Relaxed structures from a DFT study of interstitial O in amorphous In-Ga-Zn oxide (In:Ga:Zn = 1:4:1)

They can include metastable forms and reference structures, such as a clean host or a free molecule. Learned potentials proposed many of the starting structures, and made any amorphous part.

A periodic cell (Ga48In12O103Zn12), relaxed in r2SCAN:
175
Lattice="13.0809 0 0 0 13.0809 0 0 0 13.0809" pbc="T T T"
O 5.522 1.4 0.018
O 4.397 8.41 0.109
Ga 1.271 10.977 0.223
O 2.159 12.582 0.549
O 9.077 1.89 0.555
O 9.331 8.44 0.624
O 12.976 1.747 0.837
O 1.491 7.116 0.786
O 3.363 3.721 1.062
Ga 4.927 4.693 1.11
O 4.668 11.263 1.201
O 7.933 12.789 1.221
O 9.339 5.094 1.264
O 11.899 8.43 1.403
Zn 6.569 11.394 1.379
O 6.474 3.851 1.451
O 12.515 5.721 1.497
Ga 11.376 12.155 1.501
In 6.825 1.73 1.552
O 1.892 9.895 1.673
O 0.004 11.604 1.652
Ga 4.948 7.934 1.758
O 6.767 8.207 1.797
Ga 10.284 9.052 2.107
Ga 10.962 5.035 2.159
O 4.539 6.172 2.195
Ga 0.336 7.308 2.212
Ga 9.861 1.981 2.252
O 10.361 10.843 2.345
Ga 1.784 13.03 2.284
O 3.203 1.231 2.428
Ga 3.483 10.518 2.369
Ga 12.859 2.308 2.544
O 11.212 3.204 2.492
Zn 7.874 4.537 2.535
O 10.596 0.368 2.557
Ga 2.818 2.996 2.644
Zn 8.947 12.098 2.807
O 8.327 2.559 3.035
Zn 0.345 10.172 2.988
O 1.09 3.452 3.102
O 4.287 9.027 3.144
O 7.239 10.759 3.23
O 0.451 0.727 3.332
O 6.034 0.853 3.27
Ga 7.424 8.901 3.334
O 2.994 11.982 3.421
O 9.222 8.556 3.518
O 1.734 6.338 3.566
Ga 4.341 0.263 3.744
Ga 3.488 5.764 3.692
O 0.126 8.364 3.721
O 10.741 5.731 3.856
O 7.7 5.803 3.929
O 3.709 3.926 3.979
Zn 9.261 6.879 4.413
Zn 7.359 1.708 4.558
Zn 0.776 4.617 4.585
O 8.467 12.722 4.611
O 0.036 11.196 4.66
Ga 7.063 11.508 4.936
Ga 0.005 13.017 4.938
O 6.326 3.337 5.03
O 6.607 8.56 4.967
O 4.391 6.52 5.102
Ga 1.102 7.541 5.095
O 12.235 3.546 5.246
In 4.487 8.642 5.209
O 5.392 12.157 5.213
O 3.914 1.261 5.253
Ga 7.314 4.832 5.395
Ga 10.901 4.762 5.421
O 11.488 0.692 5.499
Ga 4.601 2.951 5.564
O 2.49 8.605 5.741
Ga 9.739 0.341 5.769
O 9.101 4.486 6.023
O 0.977 5.909 5.978
O 8.675 1.791 6.075
Ga 0.281 10.316 6.245
O 1.008 0.745 6.287
O 8.974 7.455 6.29
O 7.789 10.551 6.399
Ga 7.613 8.688 6.531
Ga 4.92 0.209 6.626
O 11.48 5.971 6.697
O 0.172 8.53 6.708
O 3.724 4.119 6.754
Ga 4.564 5.755 6.759
In 12.601 2.213 6.858
O 6.414 5.505 6.86
O 4.786 9.698 7.018
O 1.68 11.217 7.006
O 5.287 1.912 7.258
Ga 9.027 3.12 7.283
O 11.973 10.736 7.409
O 9.688 12.55 7.407
Ga 0.115 5.603 7.622
Ga 10.162 6.843 7.598
Ga 3.37 10.707 7.581
Zn 2.058 8.193 7.659
O 3.714 12.504 7.738
O 0.598 3.8 7.8
Ga 1.831 12.982 7.78
O 10.803 3.167 7.869
Ga 8.131 11.67 7.859
O 6.755 12.873 7.89
O 4.056 6.905 8.062
O 6.979 8.146 8.18
Ga 11.338 12.198 8.18
O 12.223 0.724 8.288
In 2.558 3.387 8.312
Zn 12.149 9.046 8.366
Ga 6.6 1.549 8.47
O 7.815 2.951 8.588
In 7.362 6.142 8.589
O 1.545 6.585 8.638
O 10.372 8.365 8.616
O 2.114 1.47 8.8
O 9.34 5.669 8.769
In 5.036 8.687 8.953
O 2.839 9.558 8.969
O 12.239 6.151 9.202
O 10.907 3.202 9.33
O 8.584 10.656 9.3
Ga 3.18 6.299 9.743
O 1.569 12.19 9.694
O 0.315 8.985 9.829
O 3.234 4.44 9.94
Ga 9.413 9.086 9.98
O 11.103 12.167 10.007
In 11.409 1.223 10.126
O 6.461 5.235 10.134
O 6.125 1.821 10.243
Ga 0.459 7.149 10.204
In 10.819 5.154 10.327
O 5.388 10.167 10.311
Ga 1.512 10.38 10.329
Zn 7.14 3.463 10.436
Ga 1.767 0.8 10.516
O 4.61 7.314 10.538
In 7.248 10.706 10.915
O 0.131 1.538 11.065
O 8.015 8.678 11.08
O 2.031 6.783 11.186
O 10.733 9.534 11.233
O 9.703 1.28 11.261
Ga 5.951 0.526 11.526
Ga 5.719 6.238 11.483
Ga 11.463 11.203 11.494
O 7.588 12.675 11.527
O 4.584 12.414 11.629
O 2.853 1.681 11.699
O 8.476 4.048 11.709
O 9.879 6.431 11.672
O 12.531 6.714 11.773
O 0.142 10.971 11.838
O 2.454 10.008 11.943
O 11.365 3.642 11.952
In 3.101 3.71 11.96
Ga 9.733 2.84 12.209
In 4.553 10.398 12.273
Ga 12.989 2.752 12.44
O 1.063 4.19 12.357
O 4.691 5.043 12.397
In 11.057 7.941 12.569
Zn 2.621 8.033 12.572
Ga 8.978 0.103 12.676
Ga 8.618 5.614 12.704
O 7.072 6.647 12.711
O 6.798 10.157 12.922
O 10.59 12.176 12.867
Ga 0.548 5.83 12.964
Ga 7.609 8.478 13.037
Zn 3.734 0.464 13.068

A periodic cell (Ga48In12O103Zn12), relaxed in HSE06:
175
Lattice="13.0809 0 0 0 13.0809 0 0 0 13.0809" pbc="T T T"
O 5.524 1.367 0.025
O 4.367 8.417 0.121
Ga 1.249 11.018 0.237
O 9.099 1.874 0.537
O 9.311 8.413 0.611
O 2.145 12.613 0.603
O 12.939 1.776 0.792
O 1.461 7.124 0.808
O 3.351 3.714 1.073
Ga 4.913 4.682 1.119
O 4.669 11.251 1.176
O 7.919 12.797 1.204
O 9.34 5.087 1.275
O 11.848 8.386 1.412
Zn 6.569 11.383 1.357
O 6.447 3.828 1.478
O 12.505 5.701 1.511
Ga 11.328 12.113 1.474
In 6.814 1.718 1.555
O 12.998 11.497 1.585
O 1.905 9.94 1.682
Ga 4.934 7.926 1.756
O 6.749 8.2 1.79
Ga 10.243 9.033 2.097
Ga 9.873 1.963 2.232
Ga 10.957 5.01 2.179
O 4.527 6.166 2.199
Ga 0.279 7.307 2.205
O 10.293 10.82 2.309
Ga 1.9 13.063 2.347
Ga 3.506 10.518 2.364
O 10.589 0.344 2.53
O 3.266 1.259 2.499
Ga 12.876 2.289 2.504
O 11.221 3.181 2.502
Zn 7.868 4.52 2.535
Ga 2.833 3.011 2.674
Zn 8.922 12.104 2.793
O 8.337 2.543 3.007
Zn 0.35 10.174 2.982
O 1.093 3.41 3.121
O 4.293 9.025 3.146
O 7.214 10.752 3.229
O 0.465 0.689 3.288
O 6.073 0.848 3.285
Ga 7.396 8.898 3.328
O 3.072 11.984 3.438
O 9.189 8.54 3.505
O 1.736 6.306 3.592
Ga 3.494 5.763 3.711
O 0.136 8.355 3.713
Ga 4.402 0.266 3.8
O 10.731 5.715 3.87
O 7.696 5.782 3.938
O 3.714 3.934 4.008
Zn 9.247 6.873 4.412
Zn 7.384 1.729 4.554
Zn 0.768 4.619 4.585
O 8.492 12.69 4.612
O 0.06 11.205 4.652
Ga 7.081 11.499 4.935
Ga 0.009 13.025 4.919
O 6.591 8.564 4.966
O 6.335 3.338 5.055
O 4.391 6.524 5.12
Ga 1.107 7.531 5.086
In 4.478 8.639 5.208
O 5.431 12.179 5.24
O 3.944 1.26 5.295
O 12.229 3.566 5.274
Ga 7.313 4.835 5.413
O 11.498 0.694 5.473
Ga 10.897 4.776 5.45
Ga 4.62 2.947 5.604
O 2.491 8.591 5.731
Ga 9.759 0.322 5.752
O 9.096 4.48 6.039
O 0.949 5.921 5.991
O 8.704 1.775 6.06
Ga 0.318 10.335 6.237
O 0.997 0.748 6.281
O 8.962 7.467 6.291
O 7.78 10.541 6.405
Ga 7.589 8.684 6.529
Ga 4.962 0.209 6.663
O 11.464 5.986 6.724
O 0.185 8.557 6.7
O 3.743 4.114 6.788
Ga 4.564 5.759 6.774
In 12.608 2.225 6.852
O 6.412 5.507 6.873
O 4.776 9.678 7.019
O 1.73 11.236 6.963
O 5.328 1.91 7.277
Ga 9.033 3.096 7.271
O 12.032 10.774 7.412
O 9.702 12.516 7.378
Ga 0.107 5.615 7.637
Ga 10.147 6.876 7.6
Ga 3.389 10.713 7.594
Zn 2.056 8.197 7.655
O 0.596 3.811 7.802
O 3.742 12.504 7.753
Ga 1.868 12.993 7.752
O 10.797 3.179 7.873
Ga 8.144 11.661 7.854
O 6.776 12.868 7.907
O 4.042 6.901 8.073
O 6.953 8.136 8.173
Ga 11.349 12.215 8.171
O 12.178 0.762 8.27
In 2.541 3.416 8.325
Zn 12.168 9.069 8.346
Ga 6.622 1.538 8.496
O 7.848 2.92 8.595
In 7.352 6.15 8.594
O 10.387 8.395 8.611
O 1.535 6.599 8.651
O 2.125 1.489 8.769
O 9.328 5.722 8.785
In 5.021 8.674 8.956
O 2.836 9.57 8.966
O 12.247 6.147 9.23
O 10.891 3.214 9.302
O 8.58 10.663 9.306
O 1.575 12.211 9.663
Ga 3.164 6.309 9.759
O 0.317 9.005 9.83
O 3.201 4.45 9.959
Ga 9.437 9.114 9.981
O 11.117 12.183 9.993
In 11.394 1.241 10.111
O 6.464 5.223 10.123
Ga 0.455 7.173 10.216
O 6.148 1.808 10.259
In 10.806 5.155 10.306
O 5.39 10.135 10.32
Ga 1.504 10.408 10.334
Zn 7.155 3.459 10.431
Ga 1.75 0.825 10.476
O 4.622 7.289 10.533
In 7.241 10.687 10.91
O 0.121 1.575 11.02
O 8.045 8.687 11.075
O 9.696 1.284 11.24
O 2.026 6.816 11.193
O 10.751 9.544 11.242
Ga 5.96 0.509 11.533
Ga 5.715 6.204 11.478
Ga 11.476 11.219 11.478
O 7.585 12.65 11.523
O 4.592 12.398 11.613
O 2.834 1.688 11.675
O 8.463 4.038 11.735
O 9.897 6.404 11.683
O 12.54 6.757 11.795
O 0.162 11.032 11.808
O 11.35 3.648 11.917
In 3.085 3.708 11.972
O 2.442 10.038 11.951
Ga 9.732 2.836 12.197
In 4.543 10.386 12.266
Ga 12.976 2.777 12.403
O 1.058 4.209 12.361
O 4.691 5.015 12.403
In 11.036 7.94 12.563
Zn 2.581 8.063 12.599
Ga 8.973 0.103 12.658
Ga 8.627 5.607 12.712
O 7.077 6.638 12.687
O 10.567 12.168 12.838
O 6.787 10.137 12.906
Zn 3.718 0.446 13.016
Ga 0.532 5.841 12.975
Ga 7.599 8.466 13.022

A periodic cell (Ga48In12O103Zn12, charge -1, net moment 1 μB), relaxed in r2SCAN:
175
Lattice="13.0809 0 0 0 13.0809 0 0 0 13.0809" pbc="T T T"
Zn 3.787 0.415 0.048
O 4.39 8.408 0.07
Ga 1.309 10.965 0.21
O 2.12 12.61 0.422
O 8.982 1.872 0.493
O 9.339 8.512 0.594
O 1.419 7.113 0.713
O 3.429 3.701 1.02
Ga 4.967 4.701 1.061
O 4.641 11.295 1.144
O 0.282 1.757 1.238
O 7.919 12.731 1.225
O 9.313 5.164 1.321
O 6.507 3.856 1.399
O 11.909 8.456 1.359
Zn 6.547 11.35 1.387
In 6.832 1.725 1.516
O 12.463 5.771 1.53
Ga 11.343 12.112 1.513
Ga 4.952 7.947 1.719
O 1.884 9.937 1.685
O 0.037 11.791 1.691
O 6.772 8.2 1.764
Ga 1.33 0.324 1.905
O 4.54 6.177 2.137
Ga 10.291 9.022 2.112
Ga 9.826 1.96 2.156
Ga 10.941 4.993 2.181
Ga 0.334 7.372 2.185
O 3.038 1.194 2.381
O 11.202 3.153 2.379
Ga 3.494 10.589 2.392
O 10.411 10.8 2.417
O 10.553 0.354 2.505
Ga 2.807 2.997 2.58
Zn 7.864 4.522 2.555
Zn 8.944 12.052 2.786
O 8.318 2.538 3.014
O 1.151 3.653 2.999
Zn 0.459 10.29 3.041
Ga 12.813 2.492 3.06
O 4.282 9.024 3.092
O 5.927 0.887 3.216
O 7.247 10.692 3.224
Ga 7.446 8.824 3.327
O 0.453 0.837 3.534
O 1.766 6.459 3.514
O 9.24 8.439 3.492
Ga 3.49 5.783 3.63
O 3.132 11.872 3.599
Ga 4.218 0.268 3.689
O 0.116 8.433 3.694
O 3.686 3.942 3.937
O 10.676 5.503 3.931
O 7.583 5.869 3.861
Zn 9.272 6.74 4.412
Zn 7.255 1.698 4.506
Zn 0.874 4.732 4.543
O 8.513 12.634 4.581
O 0.052 11.181 4.718
O 6.244 3.361 4.932
O 12.418 3.425 4.901
Ga 7.099 11.462 4.935
O 6.598 8.555 4.96
Ga 0.031 12.982 5.021
O 4.336 6.551 5.071
Ga 1.117 7.617 5.053
O 3.888 1.257 5.248
In 4.474 8.687 5.162
Ga 7.189 4.873 5.319
O 5.496 12.185 5.275
O 11.473 0.633 5.522
Ga 4.554 2.955 5.522
Ga 10.904 4.502 5.529
Ga 9.705 0.338 5.749
O 2.482 8.682 5.731
O 8.519 1.71 6.023
O 8.902 4.552 5.966
O 1.048 5.982 5.95
O 8.973 7.441 6.248
Ga 0.319 10.331 6.313
O 0.967 0.714 6.418
O 7.826 10.52 6.413
Ga 7.623 8.672 6.512
Ga 4.941 0.228 6.61
O 11.518 5.958 6.569
O 3.666 4.099 6.736
Ga 4.467 5.762 6.72
O 0.171 8.546 6.739
In 12.56 2.221 6.791
O 6.305 5.502 6.82
O 4.802 9.694 7.005
Ga 9.011 3.101 7.128
O 10.813 3.302 7.064
O 1.721 11.234 7.052
O 5.363 1.922 7.217
O 9.68 12.552 7.4
Ga 0.112 5.656 7.549
Ga 10.22 6.85 7.494
O 12.042 10.818 7.49
Zn 2.076 8.193 7.65
Ga 3.417 10.728 7.59
O 0.558 3.837 7.723
O 3.747 12.536 7.768
Ga 8.14 11.661 7.863
Ga 1.869 12.984 7.864
O 4.003 6.933 8.021
O 6.764 12.838 7.986
O 6.997 8.114 8.159
Ga 11.323 12.283 8.206
O 12.062 0.89 8.344
In 2.488 3.384 8.306
Ga 6.671 1.543 8.443
Zn 12.129 9.084 8.396
In 7.386 6.089 8.47
O 10.35 8.38 8.544
O 7.954 2.891 8.583
O 1.54 6.565 8.621
O 9.378 5.7 8.695
O 2.063 1.484 8.904
In 5.064 8.667 8.923
O 2.856 9.561 8.965
O 12.208 6.289 9.088
O 8.618 10.665 9.31
Ga 3.184 6.297 9.715
O 1.58 12.184 9.749
O 0.328 8.98 9.832
O 3.212 4.438 9.915
Ga 9.401 9.067 9.939
O 11.195 12.18 10.038
O 6.534 5.226 10.075
O 6.153 1.841 10.21
Ga 0.472 7.144 10.177
In 11.478 1.248 10.253
In 10.791 5.375 10.258
O 5.396 10.156 10.276
Ga 1.534 10.355 10.322
Zn 7.21 3.454 10.408
O 4.642 7.281 10.486
Ga 1.802 0.763 10.629
O 11.041 3.373 10.583
In 7.248 10.706 10.897
O 2.042 6.79 11.147
O 8.014 8.676 11.058
O 10.757 9.486 11.169
O 9.703 1.179 11.275
O 0.155 1.376 11.34
Ga 5.768 6.214 11.42
Ga 5.93 0.531 11.475
Ga 11.455 11.164 11.501
O 7.552 12.66 11.527
O 4.559 12.419 11.575
O 9.835 6.45 11.721
O 12.484 6.605 11.708
O 2.884 1.696 11.76
O 8.456 4.019 11.772
In 3.111 3.728 11.944
O 2.464 9.994 11.934
O 0.114 10.881 11.898
Ga 9.781 2.815 12.104
In 4.558 10.399 12.236
O 4.718 5.045 12.345
O 1.056 4.133 12.418
In 11.065 7.941 12.56
Zn 2.622 8 12.555
Ga 8.945 0.078 12.682
Ga 0.067 2.59 12.733
Ga 8.595 5.574 12.748
O 7.07 6.642 12.69
O 11.433 3.384 12.807
O 6.774 10.139 12.899
O 10.558 12.1 12.884
Ga 0.456 5.76 13
Ga 7.615 8.472 13.013
O 5.529 1.372 13.074

A periodic cell (Ga48In12O103Zn12, charge -1, net moment 1 μB), relaxed in HSE06:
175
Lattice="13.0809 0 0 0 13.0809 0 0 0 13.0809" pbc="T T T"
O 4.376 8.403 0.075
Ga 1.325 10.994 0.205
O 2.125 12.638 0.424
O 8.989 1.859 0.492
O 9.335 8.495 0.591
O 1.412 7.109 0.734
O 3.423 3.678 1.022
Ga 4.951 4.686 1.067
O 4.648 11.268 1.129
O 0.277 1.785 1.223
O 7.921 12.726 1.222
O 9.309 5.159 1.326
O 6.484 3.84 1.411
O 11.888 8.434 1.361
Zn 6.554 11.337 1.373
In 6.825 1.717 1.516
O 12.453 5.763 1.542
Ga 11.346 12.111 1.509
Ga 4.945 7.934 1.716
O 1.893 9.973 1.681
O 0.04 11.81 1.677
O 6.763 8.188 1.761
Ga 1.314 0.357 1.888
O 4.53 6.165 2.138
Ga 10.278 9.016 2.106
Ga 9.823 1.953 2.155
Ga 10.93 4.99 2.199
Ga 0.31 7.37 2.185
O 3.006 1.196 2.428
O 11.188 3.152 2.392
Ga 3.514 10.586 2.391
O 10.415 10.791 2.395
O 10.547 0.347 2.491
Ga 2.797 2.999 2.594
Zn 7.85 4.516 2.551
Zn 8.95 12.043 2.779
O 8.309 2.525 2.997
O 1.146 3.654 3.012
Zn 0.471 10.304 3.038
Ga 12.803 2.509 3.064
O 4.28 9.009 3.09
O 5.917 0.902 3.212
O 7.244 10.684 3.224
Ga 7.432 8.821 3.321
O 0.419 0.846 3.516
O 1.767 6.446 3.535
O 9.225 8.436 3.479
Ga 3.491 5.78 3.64
O 3.202 11.846 3.624
Ga 4.217 0.279 3.696
O 0.134 8.438 3.684
O 3.677 3.942 3.947
O 10.671 5.505 3.945
O 7.585 5.852 3.874
Zn 9.262 6.745 4.415
Zn 7.244 1.715 4.502
Zn 0.861 4.741 4.553
O 8.543 12.595 4.583
O 0.057 11.201 4.712
O 6.236 3.371 4.949
O 12.411 3.435 4.912
Ga 7.117 11.452 4.936
Ga 1.121 7.62 5.048
O 6.589 8.557 4.955
Ga 0.02 13.001 5.013
O 4.336 6.545 5.08
In 4.468 8.676 5.155
O 3.9 1.258 5.262
Ga 7.187 4.875 5.337
O 5.543 12.21 5.292
O 11.469 0.639 5.526
Ga 4.553 2.955 5.535
Ga 10.902 4.512 5.545
Ga 9.708 0.323 5.746
O 2.487 8.67 5.725
O 8.527 1.698 6.003
O 8.895 4.546 5.98
O 1.016 6.001 5.96
O 8.966 7.457 6.252
Ga 0.322 10.356 6.304
O 0.947 0.72 6.419
O 7.821 10.51 6.421
Ga 7.602 8.669 6.511
Ga 4.956 0.23 6.615
O 11.5 5.962 6.601
Ga 4.466 5.761 6.729
O 0.176 8.577 6.727
In 12.552 2.228 6.793
O 3.675 4.094 6.758
O 6.302 5.505 6.834
O 4.787 9.677 6.997
O 1.735 11.245 7.031
Ga 9.01 3.08 7.114
O 10.806 3.3 7.056
O 5.39 1.911 7.221
O 9.684 12.536 7.393
Ga 10.201 6.869 7.5
O 12.061 10.849 7.49
Ga 0.103 5.662 7.565
Zn 2.069 8.197 7.645
Ga 3.42 10.729 7.577
O 0.556 3.843 7.716
O 3.753 12.532 7.755
Ga 1.884 12.99 7.843
Ga 8.147 11.651 7.864
O 3.985 6.927 8.024
O 6.78 12.826 8.01
O 6.967 8.103 8.148
Ga 11.324 12.3 8.207
O 12.027 0.917 8.346
In 2.473 3.402 8.31
Zn 12.145 9.105 8.378
Ga 6.683 1.525 8.454
In 7.369 6.098 8.482
O 7.976 2.859 8.579
O 1.525 6.579 8.627
O 10.372 8.387 8.555
O 9.357 5.738 8.711
O 2.069 1.496 8.875
In 5.044 8.66 8.918
O 2.857 9.575 8.955
O 12.215 6.267 9.121
O 8.618 10.66 9.315
Ga 3.17 6.303 9.72
O 1.589 12.198 9.733
O 0.333 8.996 9.829
O 3.18 4.444 9.922
Ga 9.43 9.087 9.946
O 11.214 12.19 10.037
O 6.54 5.211 10.074
O 6.18 1.821 10.218
In 10.773 5.369 10.246
Ga 0.466 7.161 10.188
In 11.472 1.257 10.255
O 5.407 10.114 10.29
Ga 1.541 10.37 10.318
Zn 7.228 3.444 10.394
O 4.655 7.254 10.469
Ga 1.795 0.784 10.595
O 11.032 3.378 10.588
In 7.25 10.682 10.894
O 2.041 6.818 11.143
O 8.049 8.678 11.059
O 10.773 9.497 11.188
O 9.71 1.174 11.279
O 0.158 1.405 11.314
Ga 5.763 6.188 11.418
Ga 5.962 0.509 11.474
Ga 11.473 11.175 11.5
O 7.572 12.627 11.529
O 4.594 12.395 11.564
O 2.889 1.705 11.721
O 9.86 6.424 11.735
O 12.498 6.643 11.731
O 8.451 4.009 11.784
In 3.101 3.728 11.946
O 2.469 10.012 11.93
O 0.133 10.91 11.893
Ga 9.77 2.804 12.107
In 4.563 10.38 12.234
O 1.058 4.149 12.425
O 4.711 5.029 12.35
In 11.056 7.94 12.56
Zn 2.601 8.014 12.571
Ga 8.953 0.067 12.684
Ga 0.068 2.604 12.716
Ga 8.603 5.567 12.749
O 7.08 6.635 12.668
O 11.431 3.387 12.763
O 6.776 10.118 12.888
O 10.569 12.102 12.881
Ga 0.445 5.769 13.011
Ga 7.618 8.459 13.005
Zn 3.792 0.404 13.07
O 5.549 1.341 13.071

A periodic cell (Ga48In12O102Zn12), relaxed in r2SCAN:
174
Lattice="13.0809 0 0 0 13.0809 0 0 0 13.0809" pbc="T T T"
O 5.497 1.394 -0.001
O 4.36 8.485 0.11
Zn 3.828 0.359 0.248
Ga 1.264 10.968 0.237
O 9.115 1.894 0.437
O 2.105 12.601 0.47
O 9.334 8.492 0.612
O 1.421 7.074 0.725
O 3.393 3.832 1.005
Ga 4.979 4.769 1.076
O 4.629 11.399 1.147
O 7.914 12.805 1.221
O 0.406 1.652 1.295
O 9.332 5.091 1.286
O 6.476 3.862 1.445
O 11.908 8.465 1.365
Zn 6.557 11.38 1.388
In 6.806 1.739 1.532
O 12.443 5.771 1.549
Ga 11.341 12.138 1.52
Ga 4.943 8.017 1.748
O 1.86 9.913 1.689
O 0.019 11.751 1.738
O 6.766 8.245 1.783
Ga 1.486 0.189 2.117
Ga 9.872 1.979 2.135
Ga 10.291 9.036 2.118
Ga 10.936 4.992 2.225
O 4.545 6.242 2.155
Ga 0.335 7.375 2.19
O 3.151 1.281 2.318
O 11.277 3.152 2.272
Ga 3.445 10.629 2.355
O 10.365 10.825 2.381
O 10.567 0.371 2.541
Ga 2.83 3.062 2.565
Zn 7.876 4.522 2.555
Zn 8.936 12.101 2.804
O 8.34 2.528 2.971
Ga 12.859 2.464 3.013
O 1.164 3.659 3.018
O 4.293 9.137 3.117
Zn 0.397 10.267 3.065
O 5.953 0.866 3.233
O 7.254 10.729 3.217
Ga 7.462 8.857 3.34
O 2.913 12.062 3.371
O 1.762 6.469 3.527
O 9.251 8.459 3.514
O 0.511 0.849 3.62
Ga 3.491 5.811 3.641
Ga 4.223 0.313 3.678
O 0.095 8.422 3.711
O 3.722 3.973 3.926
O 7.609 5.869 3.859
O 10.655 5.499 3.957
Zn 9.272 6.764 4.449
Zn 7.313 1.703 4.511
Zn 0.851 4.724 4.566
O 8.46 12.696 4.599
O 0.016 11.188 4.754
O 6.271 3.351 4.913
O 12.394 3.431 4.921
Ga 7.055 11.491 4.926
O 6.605 8.566 4.962
O 4.343 6.569 5.082
Ga 1.115 7.615 5.063
Ga 0.014 12.987 5.081
O 3.866 1.273 5.236
In 4.48 8.696 5.18
O 5.39 12.143 5.214
Ga 7.205 4.87 5.313
Ga 4.579 2.963 5.512
O 11.465 0.654 5.564
Ga 10.908 4.518 5.568
O 2.483 8.679 5.736
Ga 9.697 0.347 5.779
O 8.909 4.569 5.997
O 1.057 5.982 5.966
O 8.548 1.743 6.061
O 8.974 7.443 6.301
Ga 0.328 10.355 6.351
O 7.801 10.546 6.394
O 0.931 0.71 6.506
Ga 7.622 8.693 6.52
Ga 4.927 0.221 6.584
O 11.542 5.982 6.593
O 3.69 4.1 6.735
Ga 4.485 5.768 6.727
In 12.533 2.236 6.832
O 6.322 5.509 6.806
O 0.169 8.572 6.774
O 4.822 9.695 7.023
O 1.786 11.25 6.988
O 10.817 3.359 7.144
O 5.373 1.913 7.175
Ga 9.015 3.132 7.179
O 9.705 12.515 7.397
Ga 10.246 6.847 7.54
Ga 0.136 5.636 7.57
Ga 3.439 10.726 7.61
O 12.138 10.889 7.61
O 0.597 3.818 7.742
Zn 2.065 8.203 7.653
O 3.784 12.534 7.79
Ga 8.149 11.659 7.859
O 6.775 12.847 7.936
Ga 1.904 12.967 7.878
O 4.035 6.933 8.039
O 7.008 8.139 8.175
In 2.528 3.354 8.3
Ga 11.332 12.347 8.271
O 11.983 0.99 8.44
Ga 6.666 1.541 8.424
In 7.434 6.109 8.429
Zn 12.151 9.115 8.442
O 7.908 2.922 8.607
O 1.552 6.579 8.636
O 10.39 8.367 8.596
O 9.411 5.68 8.739
In 5.075 8.685 8.942
O 2.174 1.452 8.965
O 2.847 9.554 8.966
O 12.244 6.172 9.146
O 8.61 10.66 9.312
Ga 3.2 6.316 9.7
O 1.605 12.129 9.725
O 3.261 4.444 9.892
O 0.329 8.925 9.889
O 6.453 5.325 10.007
Ga 9.404 9.071 9.96
O 11.158 12.224 10.092
O 6.049 1.842 10.172
Ga 0.479 7.084 10.218
In 10.822 5.289 10.318
O 5.365 10.225 10.277
Ga 1.529 10.313 10.335
In 11.446 1.296 10.386
Zn 6.979 3.526 10.356
O 4.594 7.361 10.532
Ga 1.851 0.668 10.633
In 7.241 10.703 10.896
O 9.508 1.165 11.125
O 11.052 3.392 11.115
O 8.003 8.687 11.074
O 2.057 6.692 11.187
O 10.739 9.498 11.209
O 0.169 1.193 11.366
Ga 5.779 6.303 11.408
Ga 5.836 0.548 11.463
Ga 11.444 11.178 11.522
O 4.375 12.525 11.569
O 7.439 12.656 11.566
O 9.827 6.412 11.733
O 12.479 6.568 11.748
O 8.208 4.043 11.784
Ga 9.502 2.801 11.947
In 3.106 3.917 11.931
O 2.443 9.98 11.948
O 0.103 10.89 11.904
O 2.579 1.837 11.961
In 4.514 10.458 12.226
O 4.783 5.089 12.343
O 1.008 4.073 12.44
Ga 8.909 0.084 12.647
In 11.056 7.92 12.57
Zn 2.619 7.983 12.567
Ga 0.827 2.23 12.743
O 7.057 6.685 12.709
Ga 8.558 5.585 12.754
O 6.75 10.168 12.908
O 10.552 12.171 12.881
Ga 0.443 5.708 13.044
Ga 7.608 8.505 13.041
